Relaxed structures: Fm-3m NaF(100) on Fd-3m Si(110)

6 cells of NaF(100) on 3 of Si(110), with [011] along [1-1-2]; the film is strained by +3.5% and −2.5% in the plane and +0.0% along its normal. The learned potential PET-MAD placed the film on the substrate, for up to three pairs of terminations. DFT then relaxed up to 6 Å on each side of the interface, with the rest of the substrate held and the rest of the film rigid, and the same atoms of each slab alone.

The interface (48 F, 6 H, 48 Na and 72 Si atoms), relaxed in r2SCAN+rVV10:
174
Lattice="3.8403 5.431 0 -7.6806 5.431 0 0 0 56" pbc="T T F"
H 0.008 2.223 7.279
H -5.749 4.58 7.279
H -1.909 4.58 7.279
H 1.932 4.58 7.279
H -3.832 7.654 7.279
H 0.008 7.654 7.279
Si 0.008 1.355 8.496
Si -5.753 5.451 8.495
Si -1.913 5.451 8.495
Si 1.927 5.451 8.495
Si -3.832 6.786 8.496
Si 0.008 6.786 8.496
Si -3.835 2.723 10.395
Si 0.006 2.723 10.395
Si -5.754 4.077 10.394
Si -1.914 4.077 10.394
Si 1.927 4.077 10.394
Si -3.835 8.154 10.395
Si 0.004 1.359 12.308
Si -5.758 5.435 12.309
Si -1.918 5.435 12.309
Si 1.922 5.435 12.309
Si -3.836 6.79 12.308
Si 0.004 6.79 12.308
Si -3.84 2.716 14.222
Si 0 2.716 14.222
Si -5.76 4.073 14.222
Si -1.92 4.073 14.222
Si 1.92 4.073 14.222
Si -3.84 8.146 14.222
Si 0 1.358 16.142
Si -5.76 5.431 16.142
Si -1.92 5.431 16.142
Si 1.92 5.431 16.142
Si -3.84 6.789 16.142
Si 0 6.789 16.142
Si -3.84 2.716 18.063
Si 0 2.716 18.063
Si -5.76 4.073 18.063
Si -1.92 4.073 18.063
Si 1.92 4.073 18.063
Si -3.84 8.146 18.063
Si 0 1.358 19.983
Si -5.76 5.431 19.983
Si -1.92 5.431 19.983
Si 1.92 5.431 19.983
Si -3.84 6.789 19.983
Si 0 6.789 19.983
Si -3.84 2.716 21.903
Si 0 2.716 21.903
Si -5.76 4.073 21.903
Si -1.92 4.073 21.903
Si 1.92 4.073 21.903
Si -3.84 8.146 21.903
Si 0 1.358 23.823
Si -5.76 5.431 23.823
Si -1.92 5.431 23.823
Si 1.92 5.431 23.823
Si -3.84 6.789 23.823
Si 0 6.789 23.823
Si -0.003 2.707 25.749
Si -1.921 4.068 25.746
Si 1.922 4.057 25.734
Si -1.918 9.497 25.744
Si -3.835 8.133 25.764
Si 0 8.138 25.751
Si 1.926 5.481 27.639
Si 0.028 1.353 27.666
Si -5.749 5.421 27.669
Si -1.92 5.488 27.668
Si -3.867 6.8 27.708
Si 0.013 6.818 27.696
Si -1.94 3.682 29.098
Si 1.918 3.7 29.097
Si -1.937 9.385 29.48
Si -0.003 2.543 29.723
Si -3.832 8.021 29.737
Si -0.018 7.999 29.736
F -5.836 4.823 30.937
Na 0.672 1.048 32.415
Na -1.911 2.645 32.629
Na 2.418 3.519 32.638
Na -4.301 4.565 32.632
Na 0.044 5.457 32.635
Na -2.546 7.042 32.557
F -2.153 4.909 32.711
F 2.356 5.765 32.712
F 0.288 3.206 32.826
F -4.785 6.764 32.845
F -0.423 7.75 32.838
F -1.908 2.684 35.005
Na 0.334 3.142 35.01
F -4.486 4.509 34.98
Na -2.196 4.951 34.972
F 0.036 5.423 35.008
Na 2.273 5.866 34.964
F -7.01 6.268 34.96
Na -4.789 6.769 35.023
F -2.556 7.257 34.963
Na -0.3 7.674 35.024
F -5.047 9.039 34.97
Na -2.847 9.487 35.127
Na -1.897 2.695 37.281
F 0.35 3.147 37.289
Na -4.442 4.512 37.292
F -2.215 4.963 37.279
Na 0.031 5.416 37.281
F 2.273 5.863 37.285
Na -7.021 6.323 37.286
F -4.778 6.774 37.294
Na -2.535 7.214 37.287
F -0.304 7.682 37.3
Na -5.102 9.039 37.288
F -2.852 9.485 37.325
F -1.894 2.699 39.576
Na 0.346 3.152 39.576
F -4.455 4.51 39.576
Na -2.214 4.962 39.576
F 0.026 5.415 39.576
Na 2.266 5.867 39.576
F -7.015 6.32 39.576
Na -4.775 6.773 39.576
F -2.534 7.225 39.576
Na -0.294 7.678 39.576
F -5.095 9.036 39.576
Na -2.854 9.488 39.576
Na -1.894 2.699 41.849
F 0.346 3.152 41.849
Na -4.455 4.51 41.849
F -2.214 4.962 41.849
Na 0.026 5.415 41.849
F 2.266 5.867 41.849
Na -7.015 6.32 41.849
F -4.775 6.773 41.849
Na -2.534 7.225 41.849
F -0.294 7.678 41.849
Na -5.095 9.036 41.849
F -2.854 9.488 41.849
F -1.894 2.699 44.123
Na 0.346 3.152 44.123
F -4.455 4.51 44.123
Na -2.214 4.962 44.123
F 0.026 5.415 44.123
Na 2.266 5.867 44.123
F -7.015 6.32 44.123
Na -4.775 6.773 44.123
F -2.534 7.225 44.123
Na -0.294 7.678 44.123
F -5.095 9.036 44.123
Na -2.854 9.488 44.123
Na -1.889 2.703 46.412
F 0.352 3.156 46.407
Na -4.449 4.513 46.412
F -2.209 4.966 46.407
Na 0.031 5.418 46.412
F 2.272 5.871 46.407
Na -7.01 6.323 46.412
F -4.769 6.776 46.407
Na -2.529 7.229 46.412
F -0.288 7.681 46.407
Na -5.089 9.039 46.412
F -2.849 9.492 46.407
F -1.895 2.7 48.716
Na 0.345 3.151 48.683
F -4.455 4.51 48.716
Na -2.216 4.962 48.683
F 0.026 5.415 48.716
Na 2.265 5.867 48.683
F -7.015 6.321 48.716
Na -4.776 6.772 48.683
F -2.534 7.226 48.716
Na -0.295 7.677 48.683
F -5.095 9.036 48.716
Na -2.856 9.488 48.683

The strained slab of Fm-3m NaF(100) alone (48 F and 48 Na atoms), relaxed in r2SCAN+rVV10:
96
Lattice="3.8403 5.431 0 -7.6806 5.431 0 0 0 30.24" pbc="T T F"
Na -1.895 2.712 7.143
F 0.346 3.165 7.112
Na -4.456 4.521 7.141
F -2.214 4.973 7.111
Na 0.027 5.425 7.144
F 2.268 5.88 7.11
Na -7.011 6.331 7.138
F -4.773 6.786 7.11
Na -2.533 7.234 7.145
F -0.293 7.688 7.111
Na -5.096 9.048 7.147
F -2.854 9.5 7.111
F -1.893 2.712 9.423
Na 0.346 3.164 9.417
F -4.453 4.523 9.422
Na -2.214 4.974 9.417
F 0.028 5.428 9.423
Na 2.269 5.881 9.415
F -7.012 6.333 9.421
Na -4.773 6.786 9.417
F -2.533 7.238 9.422
Na -0.294 7.691 9.416
F -5.092 9.049 9.423
Na -2.854 9.501 9.417
Na -1.892 2.712 11.706
F 0.349 3.166 11.706
Na -4.452 4.523 11.707
F -2.211 4.976 11.706
Na 0.028 5.428 11.707
F 2.27 5.881 11.706
Na -7.012 6.333 11.705
F -4.771 6.787 11.707
Na -2.532 7.238 11.706
F -0.291 7.692 11.706
Na -5.093 9.049 11.707
F -2.851 9.502 11.706
F -1.89 2.713 13.99
Na 0.35 3.165 13.99
F -4.45 4.523 13.99
Na -2.21 4.976 13.99
F 0.03 5.428 13.99
Na 2.27 5.881 13.99
F -7.011 6.334 13.99
Na -4.77 6.786 13.99
F -2.53 7.239 13.99
Na -0.29 7.691 13.99
F -5.09 9.049 13.99
Na -2.85 9.502 13.99
Na -1.89 2.713 16.263
F 0.35 3.165 16.263
Na -4.45 4.523 16.263
F -2.21 4.976 16.263
Na 0.03 5.428 16.263
F 2.27 5.881 16.263
Na -7.011 6.334 16.263
F -4.77 6.786 16.263
Na -2.53 7.239 16.263
F -0.29 7.691 16.263
Na -5.09 9.049 16.263
F -2.85 9.502 16.263
F -1.89 2.713 18.537
Na 0.35 3.165 18.537
F -4.45 4.523 18.537
Na -2.21 4.976 18.537
F 0.03 5.428 18.537
Na 2.27 5.881 18.537
F -7.011 6.334 18.537
Na -4.77 6.786 18.537
F -2.53 7.239 18.537
Na -0.29 7.691 18.537
F -5.09 9.049 18.537
Na -2.85 9.502 18.537
Na -1.885 2.716 20.826
F 0.356 3.169 20.821
Na -4.445 4.527 20.826
F -2.204 4.979 20.821
Na 0.035 5.432 20.826
F 2.276 5.885 20.821
Na -7.005 6.337 20.826
F -4.765 6.79 20.821
Na -2.525 7.242 20.826
F -0.284 7.695 20.821
Na -5.085 9.053 20.826
F -2.844 9.505 20.821
F -1.89 2.713 23.13
Na 0.349 3.165 23.097
F -4.451 4.524 23.13
Na -2.211 4.975 23.097
F 0.03 5.429 23.13
Na 2.269 5.88 23.097
F -7.011 6.334 23.13
Na -4.772 6.786 23.097
F -2.53 7.239 23.13
Na -0.291 7.691 23.097
F -5.091 9.05 23.13
Na -2.851 9.501 23.097
